Relaxed surfaces of TaTi5C3 (C2/m)

Miller indices refer to the conventional cell with roughly a = 5.3 Å, b = 9.2 Å, c = 9.9 Å, beta = 100.3°. A slab's termination, or an adsorbate's site, needn't be the most stable one. Unless it was free, the lattice is the bulk crystal's, which may come from another functional.

A (13-3) slab (30 C, 10 Ta and 50 Ti atoms), relaxed in r2SCAN:
90
Lattice="9.2439 0 0 2.8151 11.944 0 0 0 23.6925" pbc="T T F"
C 6.173 0.047 7.413
C 3.082 0.068 7.395
C 9.246 0.052 7.396
C 6.022 6.043 7.437
C 2.939 6.041 7.456
C 9.106 6.038 7.459
Ta 1.526 1.488 7.622
Ti 4.638 1.459 7.609
Ti 7.697 1.469 7.61
Ti 4.474 7.434 7.631
Ti 7.564 7.438 7.636
Ti 10.639 7.451 7.63
Ti 1.415 4.625 7.691
Ti 4.496 4.629 7.684
Ti 7.57 4.636 7.67
Ti 4.376 10.578 7.672
Ti 7.438 10.595 7.673
Ta 10.541 10.565 7.759
Ti 6.167 0.09 9.625
Ti 9.208 0.095 9.641
Ti 2.928 6.078 9.643
Ti 6.012 6.075 9.631
Ti 9.096 6.076 9.647
Ta 3.097 0.071 9.662
C 1.523 1.567 9.713
C 4.613 1.564 9.708
C 7.691 1.575 9.696
Ti 3.065 3.038 9.721
Ta 6.128 3.046 9.685
Ti 9.238 3.017 9.703
C 4.468 7.532 9.713
C 7.546 7.532 9.715
C 10.63 7.532 9.716
Ti 2.92 8.964 9.723
Ti 6.001 8.969 9.714
Ti 9.084 8.962 9.726
Ti 1.517 1.681 11.784
Ti 4.586 1.698 11.808
Ta 7.684 1.682 11.827
C 3.045 3.145 11.843
C 6.118 3.158 11.849
C 9.204 3.151 11.846
Ti 4.465 7.68 11.803
Ti 7.529 7.684 11.805
Ti 10.622 7.677 11.805
C 2.91 9.123 11.845
C 5.989 9.123 11.846
C 9.069 9.124 11.848
Ta 1.479 4.621 11.865
Ti 4.577 4.605 11.885
Ti 7.646 4.622 11.908
Ti 4.45 10.563 11.888
Ti 7.514 10.567 11.889
Ti 10.601 10.57 11.887
Ti 0.067 0.227 14.046
Ti 6.236 0.225 14.05
Ta 3.035 3.257 14.007
Ti 6.099 3.265 13.971
Ti 9.17 3.286 13.989
C 1.472 4.728 13.996
C 4.551 4.739 13.985
C 7.641 4.736 13.98
Ta 6.067 6.232 14.03
Ti 2.895 9.285 13.966
Ti 5.978 9.278 13.979
Ti 9.059 9.283 13.969
C 4.433 10.715 13.978
C 7.511 10.715 13.98
C 10.593 10.715 13.976
Ti 3.151 0.228 14.061
Ti 2.997 6.213 14.067
Ti 9.2 6.208 14.052
Ta 10.682 7.682 15.933
Ti 1.593 1.667 16.023
Ti 4.668 1.674 16.009
Ti 7.748 1.677 16.001
Ti 4.541 7.651 16.019
Ti 7.603 7.669 16.021
Ti 1.467 4.834 16.083
Ti 4.526 4.844 16.084
Ta 7.637 4.815 16.071
Ti 4.415 10.809 16.057
Ti 7.505 10.813 16.062
Ti 10.584 10.796 16.063
C 6.225 0.262 16.236
C 9.302 0.265 16.234
C 3.142 0.26 16.255
C 6.081 6.235 16.297
C 2.99 6.256 16.279
C 9.161 6.25 16.297

A (001) slab (12 C, 4 Ta and 20 Ti atoms), relaxed in r2SCAN with the first 18 atoms held:
36
Lattice="5.36 0 0 -2.7146 4.6218 0 0 0 31.7057" pbc="T T F"
Ta 1.771 3.094 12.237
Ti 4.439 1.54 12.265
Ti -0.92 4.608 12.265
C 0 0 13.416
C 2.674 1.537 13.416
C -0.029 3.085 13.416
Ti 3.565 0.014 14.567
Ta 0.874 1.527 14.594
Ti -1.794 3.082 14.567
Ti 2.602 1.434 17.114
Ti -0.081 2.97 17.114
Ti 2.585 4.516 17.111
C 0.821 1.434 18.247
C 3.489 2.974 18.247
C 0.798 4.515 18.247
Ti 4.399 1.433 19.379
Ti 1.702 2.973 19.382
Ti -0.992 4.519 19.379
Ti 3.593 0.052 7.494
Ti 0.901 1.574 7.495
Ti -1.774 3.125 7.494
C 1.79 3.127 8.523
C 1.813 0.045 8.569
C -0.879 1.586 8.569
Ti 0.02 0.035 9.745
Ti 2.687 1.599 9.743
Ti 0.018 3.126 9.743
Ta 0.811 1.417 21.874
Ti 3.484 2.919 21.902
Ti 0.752 4.482 21.902
C 4.374 1.396 23.098
C 1.687 2.947 23.095
C -1.011 4.478 23.098
Ti 2.602 1.402 24.205
Ti -0.109 2.953 24.205
Ta 2.56 4.472 24.202

A (111) slab (36 C, 12 Ta and 60 Ti atoms), relaxed in r2SCAN:
108
Lattice="10.7201 0 0 -3.6495 11.5757 0 0 0 26.4725" pbc="T T F"
Ti 8.993 0.807 8.188
Ti 2.524 3.923 8.212
Ti 7.915 3.852 8.196
Ti 7.152 6.568 8.185
Ti 0.752 9.71 8.186
Ti 6.123 9.655 8.178
Ti 3.558 0.832 8.293
Ti 1.732 6.626 8.32
C 6.151 4.821 8.63
C -1.04 10.648 8.567
C 4.325 10.626 8.566
C 0.783 4.863 8.654
Ta 6.229 0.068 9.263
Ti -1.02 5.809 9.341
Ti 4.404 5.824 9.274
Ta 0.835 0.072 9.353
Ti 5.307 3.059 9.404
Ta -1.889 8.812 9.412
Ta 3.481 8.837 9.367
Ti -0.088 3.048 9.459
C 9.761 1.148 10.002
C 8.868 4.038 10.019
C 3.517 4.071 10
C 7.944 6.891 9.987
C 7.048 9.832 10.031
C 1.691 9.87 10.026
Ti 1.705 5.045 10.643
Ti 7.106 5.037 10.631
Ti 0.774 8.075 10.641
Ti 5.3 10.843 10.623
Ti -0.095 10.859 10.613
Ti 8.028 2.229 10.68
Ti 2.58 2.294 10.659
Ti 6.215 8.018 10.665
C 6.163 3.204 11.297
C 0.801 3.258 11.34
C -1.022 9.046 11.314
C 4.345 8.986 11.275
Ti 5.266 1.427 11.927
Ti -0.982 4.216 11.943
Ti 4.387 4.177 11.905
Ti -1.951 7.235 11.937
Ti 3.429 7.189 11.921
Ti 2.56 9.965 11.926
Ti -0.124 1.474 11.956
Ti -2.81 10.006 11.953
C 3.48 2.374 12.573
C 8.841 2.429 12.648
C 1.665 8.159 12.567
C 7.028 8.208 12.63
Ti 1.712 3.339 13.217
Ti 7.033 3.339 13.18
Ta -0.117 9.171 13.222
Ta 5.206 9.172 13.19
Ti 2.575 0.6 13.256
Ti 7.974 0.6 13.293
Ta 0.754 6.343 13.25
Ta 6.152 6.342 13.282
C 6.166 1.509 13.825
C 4.329 7.306 13.842
C 0.807 1.564 13.899
C -1.028 7.355 13.906
Ti 4.411 2.464 14.516
Ti 9.741 2.511 14.546
Ti 3.447 5.508 14.52
Ti 8.798 5.55 14.547
Ti 2.588 8.279 14.535
Ti 1.62 11.298 14.53
Ti 7.929 8.325 14.552
Ti 6.97 11.337 14.567
C 3.486 0.681 15.132
C 8.844 0.734 15.175
C 1.66 6.468 15.159
C 7.012 6.528 15.198
Ti 1.707 1.645 15.814
Ti 6.979 1.709 15.793
Ti 6.058 4.671 15.849
Ti -0.137 7.439 15.832
Ti 5.142 7.496 15.808
Ti -1.068 10.469 15.829
Ti 4.252 10.477 15.842
Ti 0.732 4.655 15.86
C -1.054 5.644 16.446
C 4.31 5.682 16.442
C 5.246 2.79 16.47
C 3.414 8.623 16.486
C -2.88 11.443 16.473
C 2.489 11.476 16.453
Ti 4.375 0.89 17.013
Ti 9.7 0.879 17.068
Ta 3.452 3.867 17.12
Ta 2.526 6.702 17.061
Ta 7.876 6.677 17.106
Ti 1.657 9.705 17.131
Ta 8.778 3.87 17.21
Ti 6.953 9.69 17.198
C -0.146 10.651 17.819
C 5.206 10.693 17.842
C 1.677 4.866 17.905
C 7.032 4.888 17.907
Ti 0.729 3.106 18.18
Ti -1.095 8.888 18.152
Ti 1.763 0.015 18.261
Ti 7.092 0.087 18.276
Ti 6.014 3.132 18.285
Ti -0.115 5.804 18.286
Ti 5.235 5.859 18.294
Ti 4.206 8.946 18.287

A (101) slab (30 C, 10 Ta and 50 Ti atoms), relaxed in r2SCAN:
90
Lattice="9.3038 0 0 0 12.1373 0 0 0 23.4195" pbc="T T F"
C 4.652 1.55 7.334
C 1.539 1.557 7.335
C 7.764 1.557 7.335
C 1.549 7.614 7.401
C 4.652 7.601 7.373
C 7.755 7.614 7.401
Ta 0 0.102 7.539
Ti 3.098 0.146 7.523
Ti 6.206 0.146 7.523
Ti 0 6.192 7.548
Ti 3.097 6.207 7.542
Ti 6.207 6.207 7.542
Ti 3.101 2.96 7.616
Ti 6.203 2.96 7.616
Ti 3.109 9.015 7.642
Ti 6.195 9.015 7.642
Ta 0 3.002 7.704
Ti 0 9.022 7.661
C 0 0.004 9.608
C 3.097 0.018 9.616
C 6.207 0.018 9.616
Ti 1.563 1.484 9.567
Ta 4.652 1.517 9.567
Ti 7.74 1.484 9.567
Ti 1.545 4.644 9.605
Ti 4.652 4.634 9.592
Ti 7.759 4.644 9.605
C 0 6.078 9.624
C 3.103 6.071 9.609
C 6.201 6.071 9.609
Ti 1.548 7.524 9.576
Ti 4.652 7.529 9.56
Ti 7.756 7.524 9.576
Ti 1.569 10.703 9.584
Ta 4.652 10.656 9.584
Ti 7.735 10.703 9.584
Ti 0 3.009 11.713
Ti 3.111 3.015 11.728
Ti 6.193 3.015 11.728
C 1.553 4.457 11.71
C 4.652 4.457 11.71
C 7.751 4.457 11.71
Ti 0 5.905 11.706
Ti 3.111 5.899 11.692
Ti 6.193 5.899 11.692
Ta 0 9.04 11.711
Ti 3.094 9.072 11.709
Ti 6.21 9.072 11.709
C 1.558 10.526 11.71
C 4.652 10.526 11.71
C 7.746 10.526 11.71
Ta 0 12.012 11.708
Ti 3.094 11.979 11.711
Ti 6.21 11.979 11.711
Ti 1.548 1.39 13.843
Ti 7.756 1.39 13.843
C 0 2.836 13.796
C 3.103 2.843 13.811
C 6.201 2.843 13.811
Ti 1.545 4.27 13.814
Ti 4.652 4.28 13.828
Ti 7.759 4.27 13.814
C 0 8.91 13.812
C 3.097 8.896 13.804
C 6.207 8.896 13.804
Ti 1.569 10.348 13.836
Ti 7.735 10.348 13.836
Ta 4.652 10.396 13.836
Ti 4.652 1.385 13.859
Ti 1.563 7.43 13.852
Ta 4.652 7.397 13.853
Ti 7.74 7.43 13.852
Ta 0 5.911 15.715
Ti 3.101 5.954 15.804
Ti 6.203 5.954 15.804
Ti 0 12.029 15.759
Ti 3.109 12.036 15.778
Ti 6.195 12.036 15.778
Ti 0 2.722 15.871
Ti 3.097 2.707 15.877
Ti 6.207 2.707 15.877
Ta 0 8.811 15.88
Ti 3.098 8.768 15.896
Ti 6.206 8.768 15.896
C 1.549 1.3 16.019
C 4.652 1.313 16.046
C 7.755 1.3 16.019
C 1.539 7.357 16.085
C 4.652 7.364 16.085
C 7.764 7.357 16.085

A (13-1) slab (24 C, 8 Ta and 40 Ti atoms), relaxed in r2SCAN:
72
Lattice="9.2439 0 0 2.8552 9.8034 0 0 0 24.2255" pbc="T T F"
Ti 2.983 2.874 7.643
Ti 9.196 2.877 7.638
Ti 4.429 7.711 7.622
Ti 7.52 7.732 7.64
Ti 6.088 2.858 7.651
Ta 10.616 7.634 7.767
C 1.458 4.19 8.023
C 4.551 4.151 8.018
C 7.615 4.151 8.018
C 2.88 9.037 8.018
C 5.966 9.042 7.998
C 9.062 9.031 8.023
Ta 1.556 0.44 8.842
Ti 4.662 0.402 8.851
Ti 7.729 0.427 8.861
Ti 3.018 5.314 8.875
Ti 6.079 5.298 8.882
Ti 9.134 5.309 8.881
Ti 1.455 3.197 10.033
Ti 4.532 3.168 10.038
Ti 7.619 3.166 10.042
Ta 5.978 8.039 10.065
Ti 2.85 8.077 10.075
Ti 9.057 8.075 10.059
C 6.069 4.423 10.813
C 2.99 4.452 10.807
C 9.148 4.45 10.811
C 7.493 9.347 10.808
C 4.414 9.367 10.798
C 10.583 9.365 10.807
Ti 3.093 0.827 11.52
Ti 9.269 0.832 11.482
Ta 6.16 0.852 11.471
Ti 4.535 5.696 11.482
Ti 7.59 5.698 11.483
Ti 10.684 5.719 11.478
Ti 6.057 3.63 12.748
Ti 2.962 3.653 12.743
Ti 9.151 3.651 12.743
Ti 4.404 8.522 12.705
Ti 7.473 8.517 12.743
Ta 10.581 8.497 12.755
C 0.004 0.002 13.418
C 4.508 4.896 13.418
C 7.593 4.899 13.415
C 10.672 4.926 13.413
C 5.938 9.786 13.427
C 9.014 9.787 13.418
Ta 1.519 1.309 14.161
Ti 4.647 1.272 14.151
Ti 7.684 1.274 14.166
Ti 2.965 6.181 14.188
Ti 6.042 6.152 14.193
Ti 9.122 6.183 14.184
Ti 7.607 4.04 15.345
Ti 1.418 4.051 15.344
Ti 4.479 4.035 15.35
Ti 2.835 8.947 15.375
Ta 5.941 8.909 15.384
Ti 9.012 8.922 15.364
C 1.531 0.307 16.228
C 4.617 0.312 16.208
C 7.679 0.318 16.202
C 2.947 5.197 16.208
C 6.04 5.159 16.203
C 9.126 5.198 16.208
Ta 6.125 1.715 16.459
Ti 3.069 1.638 16.603
Ti 9.221 1.617 16.585
Ti 4.515 6.475 16.582
Ti 7.545 6.471 16.588
Ti 10.653 6.491 16.575

A (13-2) slab (30 C, 10 Ta and 50 Ti atoms), relaxed in r2SCAN with the first 36 atoms held:
90
Lattice="9.2439 0 0 -1.7868 10.5925 0 0 0 26.6123" pbc="T T F"
Ta 1.294 10.253 11.147
Ti 4.362 10.268 11.114
Ti 7.43 10.278 11.136
C 1.517 1.101 11.477
C 4.602 1.099 11.472
C 7.687 1.096 11.466
Ti -0.013 2.512 11.807
Ti 3.055 2.522 11.829
Ta 6.123 2.537 11.796
Ti -0.145 5.543 12.345
Ti 2.931 5.546 12.346
Ti 6.017 5.543 12.339
C 1.388 6.944 12.694
C 4.469 6.944 12.694
C 7.55 6.944 12.694
Ti -0.156 8.343 13.041
Ti 2.92 8.346 13.042
Ti 6.002 8.346 13.049
Ti 1.507 0.775 13.558
Ti 4.574 0.784 13.58
Ta 7.683 0.759 13.591
C -0.04 2.197 13.916
C 3.045 2.195 13.911
C 6.119 2.2 13.921
Ta 1.481 3.636 14.241
Ti 4.589 3.61 14.252
Ti 7.657 3.62 14.274
Ti 1.375 6.642 14.783
Ti 4.457 6.642 14.789
Ti 7.533 6.645 14.79
C -0.173 8.043 15.138
C 2.908 8.043 15.138
C 5.989 8.043 15.138
Ti 1.36 9.445 15.493
Ti 4.446 9.441 15.486
Ti 7.522 9.444 15.487
Ti -0.087 3.545 7.616
Ti 2.953 3.549 7.612
Ti 6.052 3.556 7.605
C 1.426 4.915 7.686
C 4.512 4.9 7.678
C 7.588 4.9 7.678
Ti -0.127 6.231 8.233
Ti 2.974 6.233 8.235
Ti 6.045 6.246 8.227
C -0.007 0.035 8.912
C 3.07 0.047 8.92
C 6.158 0.033 8.917
Ti -0.237 9.198 8.911
Ti 2.828 9.218 8.91
Ta 5.926 9.176 8.979
Ta 1.516 1.423 9.346
Ti 4.625 1.394 9.352
Ti 7.687 1.404 9.367
Ti 1.419 4.423 9.843
Ti 4.503 4.407 9.84
Ti 7.579 4.41 9.839
C -0.131 5.818 10.281
C 2.951 5.818 10.28
C 6.033 5.812 10.277
Ti 1.402 7.226 10.586
Ti 4.485 7.214 10.586
Ti 7.562 7.215 10.587
Ti -0.069 1.894 16.032
Ta 3.043 1.865 16.044
Ti 6.105 1.884 16.007
C 1.475 3.3 16.343
C 4.558 3.324 16.332
C 7.642 3.321 16.327
Ti -0.036 4.735 16.757
Ti 2.996 4.736 16.776
Ta 6.069 4.765 16.767
Ti -0.183 7.759 17.237
Ti 2.901 7.763 17.238
Ti 5.981 7.759 17.233
C 1.355 9.106 17.667
C 4.436 9.108 17.657
C 7.516 9.107 17.657
Ti -0.196 10.51 17.705
Ti 2.885 10.518 17.701
Ti 5.962 10.522 17.692
Ti 1.468 2.889 18.408
Ti 4.53 2.91 18.407
Ta 7.641 2.885 18.388
C 2.987 4.237 18.945
Ta 1.442 5.651 18.893
C -0.071 4.226 18.956
C 6.086 4.223 18.979
Ti 4.533 5.597 19.013
Ti 7.63 5.615 19.02

A (11-5) slab (36 C, 12 Ta and 60 Ti atoms), relaxed in r2SCAN with the first 52 atoms held:
108
Lattice="5.36 0 0 1.5031 23.4386 0 0 0 29.0465" pbc="T T F"
Ti 1.855 2.314 11.901
Ti 2.619 14.013 11.912
Ti 3.537 8.869 12.071
Ti 4.302 20.567 12.082
C 0.975 0.426 12.31
C 1.733 12.142 12.309
Ta 4.524 3.704 12.5
Ti 5.282 15.416 12.544
Ti 0.854 10.268 12.704
Ti 1.586 21.983 12.723
C 3.65 1.827 12.944
C 4.401 13.546 12.944
Ti 1.856 5.109 13.165
Ti 2.588 16.824 13.184
Ti 3.52 11.676 13.344
Ta 4.278 23.388 13.388
C 0.964 3.227 13.578
C 1.709 14.95 13.579
Ti 4.5 6.525 13.806
Ti 5.265 18.223 13.817
Ti 5.444 1.339 13.987
Ti 6.183 13.08 13.976
C 3.621 4.637 14.215
C 4.378 16.353 14.214
Ta 1.809 7.915 14.405
Ti 2.567 19.627 14.449
Ti 2.729 2.756 14.628
Ti 3.499 14.479 14.609
C 0.935 6.038 14.849
C 1.686 17.757 14.849
Ti 4.501 9.32 15.07
Ti 5.234 21.035 15.089
Ti 6.166 15.887 15.249
Ta 5.421 4.16 15.293
C 3.609 7.438 15.483
C 4.355 19.161 15.484
Ti 1.786 10.736 15.711
Ti 2.55 22.434 15.722
Ti 2.73 5.55 15.892
Ti 3.468 17.29 15.881
C 0.906 8.848 16.12
C 1.663 20.564 16.119
Ta 4.455 12.126 16.31
Ti 3.71 0.399 16.354
Ti 5.374 6.966 16.533
Ti 6.145 18.69 16.514
C 3.58 10.249 16.754
C 4.332 21.968 16.754
Ti 1.016 1.807 16.994
Ti 1.787 13.531 16.976
Ta 2.706 8.371 17.198
Ti 3.451 20.098 17.154
Ti 6.176 15.887 7.642
Ti 3.362 17.328 8.157
C 2.547 15.461 8.497
Ta 6.051 18.603 8.747
C 5.162 16.766 9.184
Ti 3.41 20.099 9.371
Ti 2.726 8.445 9.488
Ta 4.175 14.931 9.579
C 2.494 18.231 9.78
Ti 5.273 9.814 10.048
Ti 6.057 21.526 9.995
C 4.504 7.91 10.295
Ti 1.643 16.283 10.252
C 5.177 19.651 10.374
Ti 2.664 11.227 10.645
Ta 3.368 22.921 10.633
Ti 4.27 17.759 10.849
Ti 3.571 6.227 11.032
C 1.724 9.383 10.975
C 2.498 21.071 11.003
Ti 4.57 0.906 11.274
Ti 5.289 12.652 11.31
Ti 0.822 7.517 11.491
Ta 1.611 19.18 11.502
C 5.17 22.477 11.63
C 4.422 10.773 11.658
C 0.89 11.64 17.428
C 1.642 23.344 17.416
Ti 3.719 3.179 17.631
Ti 4.427 14.984 17.566
Ti 5.343 9.712 17.795
Ti 6.112 21.493 17.756
C 3.566 13.042 18.04
C 2.81 1.295 18.057
Ta 1.881 16.323 18.223
Ti 0.993 4.537 18.259
C 4.534 7.851 18.382
Ti 2.651 11.156 18.426
Ti 3.431 22.89 18.392
C 6.254 14.486 18.655
C 5.478 2.659 18.752
Ti 3.691 5.966 18.869
Ti 4.587 0.826 19.042
Ta 5.356 12.619 19.075
C 2.781 4.066 19.313
C 3.507 15.796 19.317
Ti 0.914 7.32 19.526
Ti 1.915 2.22 19.682
Ti 2.695 13.932 19.66
C 5.477 5.448 19.988
Ti 3.693 8.618 20.033
Ti 5.243 15.387 20.168
Ti 4.552 3.654 20.347
C 2.715 6.902 20.652
Ti 1.928 5.021 20.923
Ti 4.465 6.341 21.53

A (100) slab (24 C, 8 Ta and 40 Ti atoms), relaxed in r2SCAN:
72
Lattice="9.3038 0 0 0 9.8705 0 0 0 24.0033" pbc="T T F"
Ti 3.078 1.702 7.599
Ti 6.225 1.702 7.599
Ti 1.523 6.587 7.593
Ti 4.652 6.632 7.638
Ti 7.781 6.587 7.593
Ta 0 1.84 7.758
C 4.652 0.389 7.915
C 0 5.265 7.94
C 3.113 5.322 7.95
C 6.191 5.322 7.95
C 1.534 0.402 7.959
C 7.77 0.402 7.959
Ta 0 9.009 8.736
Ti 3.089 9.072 8.74
Ti 6.215 9.072 8.74
Ti 1.579 4.124 8.757
Ti 4.652 4.14 8.775
Ti 7.725 4.124 8.757
Ti 1.547 1.281 10.033
Ta 4.652 1.331 9.986
Ti 7.757 1.281 10.033
Ti 0 6.199 9.977
Ti 3.1 6.226 9.989
Ti 6.204 6.226 9.989
C 1.554 4.917 10.708
C 7.75 4.917 10.708
C 4.652 4.962 10.723
C 0 9.811 10.702
C 3.097 9.866 10.709
C 6.207 9.866 10.709
Ti 0 3.625 11.321
Ti 3.123 3.664 11.348
Ti 6.181 3.664 11.348
Ti 1.567 8.553 11.346
Ti 7.737 8.553 11.346
Ta 4.652 8.548 11.368
Ta 0 0.778 12.635
Ti 3.085 0.772 12.658
Ti 6.219 0.772 12.658
Ti 1.529 5.661 12.655
Ti 4.652 5.7 12.683
Ti 7.774 5.661 12.655
C 0 4.363 13.281
C 3.098 4.408 13.295
C 6.205 4.408 13.295
C 1.555 9.33 13.294
C 7.749 9.33 13.294
C 4.652 9.385 13.301
Ti 1.552 3.099 14.014
Ti 4.652 3.126 14.026
Ti 7.752 3.099 14.014
Ta 0 7.994 14.017
Ti 3.105 8.044 13.97
Ti 6.199 8.044 13.97
Ti 0 5.185 15.229
Ti 3.073 5.201 15.246
Ti 6.231 5.201 15.246
Ti 1.563 0.253 15.263
Ta 4.652 0.316 15.267
Ti 7.74 0.253 15.263
C 3.118 8.924 16.044
C 6.186 8.924 16.044
C 1.539 4.003 16.054
C 7.765 4.003 16.054
C 4.652 4.061 16.063
C 0 8.937 16.089
Ta 4.652 7.485 16.245
Ti 0 2.694 16.365
Ti 3.129 2.738 16.411
Ti 6.175 2.738 16.411
Ti 1.573 7.623 16.405
Ti 7.73 7.623 16.405

A (11-3) slab (24 C, 8 Ta and 40 Ti atoms), relaxed in r2SCAN with the first 30 atoms held:
72
Lattice="5.36 0 0 1.5722 15.4927 0 0 0 26.4309" pbc="T T F"
Ti 4.439 0.486 11.234
Ti 2.564 8.241 11.217
C 5.331 2.411 11.297
C 3.443 10.155 11.295
Ti 0.851 4.342 11.365
Ti 4.33 12.065 11.37
Ta 1.771 1.684 12.225
Ti 5.231 9.448 12.183
C 2.645 3.613 12.256
Ta 3.52 5.542 12.287
C 6.112 11.359 12.256
Ti 1.633 13.27 12.328
Ti 4.44 2.884 13.147
Ti 2.533 10.653 13.142
C 5.32 4.815 13.214
C 3.42 12.564 13.217
Ti 0.852 6.74 13.278
Ti 4.299 14.478 13.294
Ti 1.724 4.099 14.116
Ti 5.21 11.854 14.099
C 2.616 6.024 14.179
Ti 3.496 7.955 14.247
C 6.089 13.768 14.177
Ti 0.043 0.186 14.252
Ta 4.417 5.297 15.107
C 5.291 7.226 15.138
Ti 2.516 13.061 15.066
C 3.397 14.972 15.138
Ti 2.706 1.391 15.21
Ta 6.165 9.155 15.169
C 1.825 13.171 7.636
Ti 2.559 15.007 7.584
Ti 4.434 7.291 7.656
C 0.828 6.553 8.311
Ti 3.438 12.438 8.398
C 4.27 14.363 8.367
Ti 3.531 0.799 8.532
Ti 1.614 8.475 8.541
Ti 5.26 4.732 8.598
Ta 6.03 13.593 9.244
C 5.33 0.048 9.303
C 3.412 7.783 9.331
Ta 0.854 1.969 9.429
Ti 2.505 5.87 9.36
Ti 4.335 9.644 9.472
C 2.664 1.251 10.313
Ti 5.208 7.021 10.287
C 6.127 8.974 10.333
Ti 3.337 14.802 10.325
Ti 3.566 3.162 10.39
Ti 1.657 10.883 10.42
Ti 1.694 6.436 16.013
Ti 5.172 14.22 16.012
C 4.481 0.616 16.113
C 0.881 4.493 16.138
C 2.611 8.41 16.114
Ti 3.522 10.403 16.137
Ti 5.394 2.548 16.17
Ti 4.379 7.725 16.995
Ti 2.487 15.377 16.972
C 1.808 1.76 17.129
Ti 2.608 3.691 17.147
C 5.297 9.622 17.07
Ti 6.197 11.57 17.096
Ta 3.527 12.654 17.773
Ti 3.6 1.059 17.899
Ti 5.375 4.826 17.923
Ta 1.744 8.926 17.918
C 4.409 2.991 18.127
C 2.506 10.858 18.141
Ti 0.794 2.252 18.826
Ti 4.328 10.152 18.771

A (11-1) slab (36 C, 12 Ta and 60 Ti atoms), relaxed in r2SCAN with the first 40 atoms held:
108
Lattice="10.2107 0 0 -1.7232 10.5807 0 0 0 28.2012" pbc="T T F"
Ti 1.666 2.089 11.881
Ti 6.752 2.105 11.89
Ti 0.805 7.379 11.881
Ti 5.891 7.395 11.89
C 0.862 0.17 12.211
C 5.967 0.164 12.208
C 0 5.46 12.211
C 5.105 5.454 12.208
Ti 4.319 3.515 12.532
Ti 3.457 8.805 12.532
Ta 9.388 3.502 12.556
Ta 8.526 8.792 12.556
Ti 1.666 4.84 13.371
Ti 6.752 4.824 13.362
Ti 0.805 10.13 13.371
Ti 5.891 10.114 13.362
C 0.862 2.891 13.685
C 5.967 2.891 13.685
C 0 8.181 13.685
C 5.105 8.181 13.685
Ti 0.057 0.941 13.999
Ti 5.182 0.958 14.008
Ti -0.805 6.232 13.999
Ti 4.32 6.248 14.008
Ta 2.546 2.279 14.814
Ti 7.615 2.266 14.837
Ta 1.685 7.57 14.814
Ti 6.753 7.557 14.837
C 1.723 0.321 15.159
C 6.829 0.327 15.162
C 0.862 5.612 15.159
C 5.967 5.618 15.162
Ti 0.057 3.693 15.489
Ti 5.182 3.677 15.48
Ti -0.805 8.983 15.489
Ti 4.32 8.967 15.48
Ti 2.528 4.979 16.312
Ti 7.614 4.995 16.32
Ti 1.666 10.27 16.312
Ti 6.752 10.286 16.32
Ti -0.025 4.378 7.581
Ti 4.335 9.655 7.644
C 9.315 2.585 7.838
C 3.349 7.887 7.889
Ti 3.455 0.634 8.321
Ti 2.592 6.005 8.266
Ta 7.718 5.996 8.331
Ta 8.468 0.766 8.387
Ti 5.89 1.904 8.848
Ti -0.034 7.234 8.898
Ti 0.783 1.999 9.023
Ti 4.997 7.271 9.06
C -0.001 0.003 9.162
C 4.211 5.304 9.217
C 3.385 10.571 9.239
C 9.343 5.303 9.264
Ti 3.466 3.339 9.601
Ti 8.502 3.346 9.582
Ti 7.663 8.644 9.613
Ti 2.556 8.657 9.61
C 2.571 1.43 9.955
C 6.787 6.697 9.991
Ta 0.801 4.688 10.373
Ti 5.872 4.776 10.379
Ti 5.008 9.949 10.418
Ta -0.073 10.06 10.353
C 5.193 2.766 10.664
C -0.807 8.041 10.687
C -0.033 2.738 10.769
C 4.184 8.018 10.798
Ti 4.327 0.847 11.02
Ti 8.546 6.133 11.046
Ti 9.355 0.799 11.086
Ti 3.407 6.056 11.112
C 6.837 3.041 16.635
C 1.728 3.059 16.629
C 0.87 8.341 16.647
C 5.962 8.343 16.618
Ta 0.942 1.109 17.004
Ti 6.062 1.093 16.982
Ta 0.069 6.389 17.04
Ti 5.199 6.413 16.967
Ti 7.635 7.676 17.721
Ti 3.436 2.435 17.758
Ti 8.517 2.414 17.779
Ti 2.584 7.739 17.776
C 2.661 0.475 18.091
C 6.858 5.739 18.103
C 7.728 0.477 18.159
C 1.752 5.782 18.159
Ti 0.965 3.808 18.429
Ti 6.07 3.814 18.436
Ti 5.203 9.108 18.43
Ti 0.119 9.108 18.453
Ta 3.497 5.016 19.016
Ti 7.736 10.246 19.001
Ti 8.457 5.087 19.318
Ta 2.529 10.487 19.339
C 7.672 3.173 19.554
C 6.811 8.455 19.609
C 1.806 8.567 19.607
C 2.552 3.22 19.673
Ti 1.857 1.278 19.825
Ti 6.065 6.54 19.811
Ti 6.963 1.326 19.853
Ti 1.175 6.698 19.93
Ti 8.631 7.786 20.261
Ti 4.345 2.61 20.403
